Relaxed surfaces of TeGa2 (P42/ncm)

Miller indices refer to the conventional cell with roughly a = 5.8 Å, c = 9.8 Å. A slab's termination, or an adsorbate's site, needn't be the most stable one. Unless it was free, the lattice is the bulk crystal's, which may come from another functional.

A (112) slab (32 Ga and 16 Te atoms), relaxed in r2SCAN with the first 19 atoms held:
48
Lattice="8.2034 0 0 0 13.0621 0 0 0 26.0668" pbc="T T F"
Te 2.051 0.781 10.898
Te 6.153 0.781 10.898
Te 2.051 7.312 10.898
Te 6.153 7.312 10.898
Ga 0 2.557 11.283
Ga 1.235 11.291 11.475
Ga 6.969 11.291 11.475
Ga 4.102 3.985 12.435
Ga 4.102 1.531 12.553
Ga 1.235 7.287 13.514
Ga 6.969 7.287 13.514
Ga 0 2.96 13.706
Te 2.051 4.736 14.09
Te 6.153 4.736 14.09
Te 2.051 11.267 14.09
Te 6.153 11.267 14.09
Ga 4.102 13.043 14.475
Ga 2.867 8.715 14.666
Ga 5.336 8.715 14.666
Te 1.997 3.321 7.453
Te 6.207 3.321 7.453
Te 2.179 9.819 7.529
Te 6.025 9.819 7.529
Ga 1.228 12.266 7.8
Ga 6.975 12.266 7.8
Ga 0 8.453 7.969
Ga 2.884 0.912 8.263
Ga 5.319 0.912 8.263
Ga 4.102 4.477 8.504
Ga 0 3.93 9.222
Ga 0 6.391 9.298
Ga 2.856 9.892 10.242
Ga 5.348 9.892 10.242
Ga 4.102 5.638 10.632
Ga 0 1.39 15.665
Ga 0 11.966 15.872
Ga 2.882 4.452 16.763
Ga 5.322 4.452 16.763
Ga 4.102 0.469 16.881
Ga 1.257 6.262 17.116
Ga 6.947 6.262 17.116
Te 2.059 8.811 17.292
Te 6.145 8.811 17.292
Te 1.984 2.059 17.459
Te 6.22 2.059 17.459
Ga 0 10.629 18.136
Ga 4.102 11.314 18.24
Ga 4.102 8.925 19.39

A (111) slab (24 Ga and 12 Te atoms), relaxed in r2SCAN:
36
Lattice="8.2034 0 0 4.1017 10.9611 0 0 0 24.068" pbc="T T F"
Te 2.122 4.03 7.084
Te 6.082 4.03 7.084
Ga 4.102 7.681 7.158
Ga 8.203 5.355 7.826
Ga 1.215 1.919 8.432
Ga 6.988 1.919 8.432
Ga 2.862 0.138 8.538
Ga 5.342 0.138 8.538
Ga 4.102 5.425 8.526
Te 6.063 8.677 9.168
Te 10.344 8.677 9.168
Ga 8.203 7.121 9.511
Ga 4.102 4.416 10.843
Te 2.102 2.494 11.008
Te 6.102 2.494 11.008
Ga 8.203 6.023 11.727
Ga 5.335 9.437 11.726
Ga 11.071 9.437 11.726
Ga 2.868 0.206 12.342
Ga 5.335 0.206 12.342
Ga 8.203 3.62 12.341
Te 6.102 7.149 13.06
Te 10.305 7.149 13.06
Ga 4.102 5.228 13.225
Ga 8.203 2.522 14.557
Te 2.14 0.966 14.9
Te 6.063 0.966 14.9
Ga 4.102 4.218 15.542
Ga 5.342 9.505 15.53
Ga 11.065 9.505 15.53
Ga 6.988 7.724 15.636
Ga 9.419 7.724 15.636
Ga 8.203 4.289 16.242
Ga 4.102 1.962 16.91
Te 2.122 5.613 16.984
Te 6.082 5.613 16.984

A (112) slab (32 Ga and 16 Te atoms), relaxed in r2SCAN with the first 22 atoms held:
48
Lattice="8.2034 0 0 0 13.0621 0 0 0 26.9098" pbc="T T F"
Ga 1.235 7.287 11.283
Ga 6.969 7.287 11.283
Ga 0 2.96 11.475
Te 2.051 4.736 11.859
Te 6.153 4.736 11.859
Te 2.051 11.267 11.859
Te 6.153 11.267 11.859
Ga 4.102 13.043 12.243
Ga 2.867 8.715 12.435
Ga 5.336 8.715 12.435
Ga 0 1.409 13.396
Ga 0 12.017 13.514
Ga 2.867 4.711 14.475
Ga 5.336 4.711 14.475
Ga 4.102 0.384 14.666
Te 2.051 2.16 15.051
Te 6.153 2.16 15.051
Te 2.051 8.691 15.051
Te 6.153 8.691 15.051
Ga 0 10.467 15.435
Ga 1.235 6.139 15.627
Ga 6.969 6.139 15.627
Ga 0 4.807 7.269
Te 2.071 0.913 8.454
Te 6.133 0.913 8.454
Te 1.919 7.285 8.573
Te 6.284 7.285 8.573
Ga 2.856 9.818 8.811
Ga 5.348 9.818 8.811
Ga 0 2.692 9.009
Ga 4.102 5.899 9.031
Ga 1.215 11.588 9.205
Ga 6.988 11.588 9.205
Ga 4.102 1.353 10.165
Ga 4.102 3.801 10.313
Ga 4.102 9.626 16.597
Ga 4.102 12.073 16.745
Ga 1.215 1.838 17.705
Ga 6.988 1.838 17.705
Ga 4.102 7.527 17.879
Ga 0 10.734 17.901
Ga 2.856 3.608 18.099
Ga 5.348 3.608 18.099
Te 1.919 6.141 18.337
Te 6.284 6.141 18.337
Te 2.071 12.513 18.456
Te 6.133 12.513 18.456
Ga 0 8.619 19.641

A (113) slab (32 Ga and 16 Te atoms), relaxed in r2SCAN:
48
Lattice="8.2034 0 0 4.1017 15.9605 0 0 0 24.8666" pbc="T T F"
Te 2.192 1.761 7.821
Te 6.011 1.761 7.821
Ga 8.203 0.403 8.001
Ga 1.232 4.158 8.505
Ga 6.971 4.158 8.505
Ga 4.102 14.09 8.839
Te 6.211 8.268 8.971
Te 10.196 8.268 8.971
Ga 4.102 11.649 8.98
Ga 2.893 5.786 9.149
Ga 5.311 5.786 9.149
Ga 8.203 12.616 9.234
Ga 4.102 9.425 10.134
Ga 2.863 1.015 10.418
Ga 5.341 1.015 10.418
Te 6.231 14.305 10.499
Te 10.176 14.305 10.499
Ga 8.203 8.514 10.858
Ga 8.203 10.969 11.265
Te 2.063 4.838 11.671
Te 6.141 4.838 11.671
Ga 1.233 2.221 11.805
Ga 6.97 2.221 11.805
Ga 8.203 6.497 12.282
Ga 4.102 9.613 12.585
Ga 5.335 13.889 13.061
Ga 11.072 13.889 13.061
Te 6.165 11.272 13.196
Te 10.242 11.272 13.196
Ga 4.102 5.141 13.601
Ga 4.102 7.595 14.008
Te 2.13 1.805 14.368
Te 6.074 1.805 14.368
Ga 6.964 15.094 14.448
Ga 9.442 15.094 14.448
Ga 8.203 6.684 14.732
Ga 4.102 3.494 15.632
Ga 6.995 10.324 15.718
Ga 9.412 10.324 15.718
Ga 8.203 4.46 15.887
Te 2.11 7.842 15.896
Te 6.094 7.842 15.896
Ga 8.203 2.02 16.028
Ga 5.334 11.952 16.361
Ga 11.073 11.952 16.361
Ga 4.102 15.707 16.866
Te 6.294 14.348 17.046
Te 10.113 14.348 17.046

A (001) slab (16 Ga and 8 Te atoms), relaxed in r2SCAN:
24
Lattice="5.8007 0 0 0 5.8007 0 0 0 32.7542" pbc="T T F"
Ga 2.667 2.668 6.595
Ga 0.943 0.945 7.668
Te 4.245 1.39 8.729
Te 1.388 4.247 8.729
Ga 5.136 3.393 10.37
Ga 3.391 5.138 10.37
Ga 2.246 0.503 12.204
Ga 0.501 2.248 12.204
Te 4.273 1.374 13.828
Te 1.372 4.275 13.828
Ga 3.4 3.402 15.451
Ga 5.145 5.147 15.453
Ga 0.499 0.501 17.287
Ga 2.245 2.247 17.285
Te 4.273 1.375 18.911
Te 1.373 4.275 18.911
Ga 5.147 3.403 20.535
Ga 3.401 5.149 20.535
Ga 2.236 0.492 22.369
Ga 0.49 2.238 22.369
Te 4.288 1.347 24.009
Te 1.345 4.29 24.009
Ga 3.843 3.845 25.07
Ga 5.567 5.569 26.144

A (211) slab (40 Ga and 20 Te atoms), relaxed in r2SCAN:
60
Lattice="11.7034 0 0 5.7501 11.6265 0 0 0 26.8279" pbc="T T F"
Te 11.805 9.405 6.997
Ga 6.777 6.441 8.085
Te 7.276 1.713 8.183
Te 3.592 7.263 8.23
Ga 13.668 10.847 8.203
Ga 11.548 1.954 8.474
Ga 12.598 7.311 8.459
Ga 9.804 10.413 8.636
Ga 7.746 8.923 8.665
Ga 4.969 1.006 9.436
Te 8.935 5.088 9.48
Ga 15.203 9.593 9.626
Te 5.868 10.787 9.592
Ga 3.993 3.229 9.925
Ga 9.385 2.293 9.996
Ga 4.731 5.617 10.138
Ga 11.158 6.319 10.228
Te 1.483 2.856 10.833
Te 10.198 8.739 10.916
Ga 7.046 6.18 11.149
Ga 14.284 9.177 11.868
Ga 12.396 5.16 11.975
Te 5.899 0.752 12.064
Ga 7.739 8.331 12.122
Te 14.745 6.515 12.182
Ga 6.726 10.556 12.187
Ga 8.422 1.926 12.322
Ga 12.026 9.758 12.677
Ga 1.886 1.105 12.941
Te 7.291 4.319 13.198
Te 16.116 10.152 13.63
Ga 4.068 1.739 13.887
Ga 11.38 4.712 14.151
Ga 9.235 0.918 14.506
Ga 4.977 3.915 14.641
Te 8.661 7.956 14.645
Ga 3.964 6.139 14.706
Te 11.758 2.092 14.764
Ga 11.011 9.311 14.853
Ga 9.123 5.293 14.959
Ga 4.658 8.29 15.679
Te 13.209 5.731 15.912
Te 10.22 11.614 15.995
Ga 12.249 8.152 16.6
Ga 6.973 8.853 16.69
Ga 8.272 0.55 16.832
Ga 7.71 11.242 16.903
Te 5.836 3.683 17.236
Ga 8.204 4.877 17.202
Te 14.472 9.382 17.348
Ga 0.984 1.838 17.391
Ga 13.603 4.058 18.191
Ga 3.957 5.547 18.163
Ga 6.108 0.89 18.354
Ga 10.809 7.16 18.369
Te 10.38 1.131 18.645
Ga 9.739 3.623 18.625
Te 8.112 7.207 18.598
Ga 4.927 8.029 18.743
Te 11.602 5.065 19.831

A (110) slab (48 Ga and 24 Te atoms), relaxed in r2SCAN:
72
Lattice="8.2034 0 0 0 20.3295 0 0 0 26.5651" pbc="T T F"
Ga 4.102 0.344 7.833
Ga 0 9.821 7.833
Ga 1.182 4.279 8.211
Ga 7.021 4.279 8.211
Ga 2.919 5.885 8.211
Ga 5.284 5.885 8.211
Te 1.986 13.032 9.018
Te 6.217 13.032 9.018
Te 2.116 17.463 9.018
Te 6.088 17.463 9.018
Te 2.165 2.066 9.178
Te 6.039 2.066 9.178
Te 1.937 8.099 9.178
Te 6.266 8.099 9.178
Ga 4.102 11.559 9.271
Ga 0 18.935 9.271
Ga 0 11.324 9.947
Ga 4.102 19.17 9.947
Ga 0 0.853 10.148
Ga 4.102 9.312 10.148
Ga 2.853 4.08 10.979
Ga 5.351 4.08 10.979
Ga 1.249 6.084 10.979
Ga 6.955 6.084 10.979
Ga 2.866 14.346 11.221
Ga 5.337 14.346 11.221
Ga 1.236 16.148 11.221
Ga 6.968 16.148 11.221
Ga 0 11.121 12.475
Ga 4.102 19.374 12.475
Ga 0 0.995 12.568
Ga 4.102 9.169 12.568
Te 2.061 2.611 13.241
Te 6.142 2.611 13.241
Te 2.041 7.554 13.241
Te 6.163 7.554 13.241
Te 2.041 12.775 13.324
Te 6.163 12.775 13.324
Te 2.061 17.719 13.324
Te 6.142 17.719 13.324
Ga 4.102 11.16 13.997
Ga 0 19.334 13.997
Ga 4.102 0.956 14.09
Ga 0 9.209 14.09
Ga 1.236 4.181 15.345
Ga 6.968 4.181 15.345
Ga 2.866 5.984 15.345
Ga 5.337 5.984 15.345
Ga 1.249 14.245 15.586
Ga 6.955 14.245 15.586
Ga 2.853 16.249 15.586
Ga 5.351 16.249 15.586
Ga 4.102 11.017 16.417
Ga 0 19.477 16.417
Ga 4.102 1.159 16.618
Ga 0 9.006 16.618
Ga 0 1.394 17.294
Ga 4.102 8.77 17.294
Te 1.937 12.23 17.387
Te 6.266 12.23 17.387
Te 2.165 18.264 17.387
Te 6.039 18.264 17.387
Te 2.116 2.867 17.547
Te 6.088 2.867 17.547
Te 1.986 7.298 17.547
Te 6.217 7.298 17.547
Ga 2.919 14.444 18.354
Ga 5.284 14.444 18.354
Ga 1.182 16.05 18.354
Ga 7.021 16.05 18.354
Ga 0 10.509 18.732
Ga 4.102 19.985 18.732
